Relaxed crystal structures

LiNbO3 (R-3), relaxed in PBEsol:
{"group": "R-3", "cell": {"a": 5.195, "c": 14.178}, "sites": [["Li", "6c", 0, 0, 0.3569], ["Nb", "6c", 0, 0, 0.1445], ["O", "18f", 0.3165, 0.0288, 0.2446]]}

LiPaO3 (R3c), relaxed in PBEsol:
{"group": "R3c", "cell": {"a": 5.445, "c": 15.177}, "sites": [["Li", "6a", 0, 0, 0.285], ["Pa", "6a", 0, 0, 0.0177], ["O", "18b", 0.0229, 0.3431, 0.0972]]}

NaPaO3 (R-3), relaxed in PBEsol:
{"group": "R-3", "cell": {"a": 5.963, "c": 15.275}, "sites": [["Na", "6c", 0, 0, 0.3698], ["Pa", "6c", 0, 0, 0.1534], ["O", "18f", 0.3087, 0.0336, 0.2381]]}
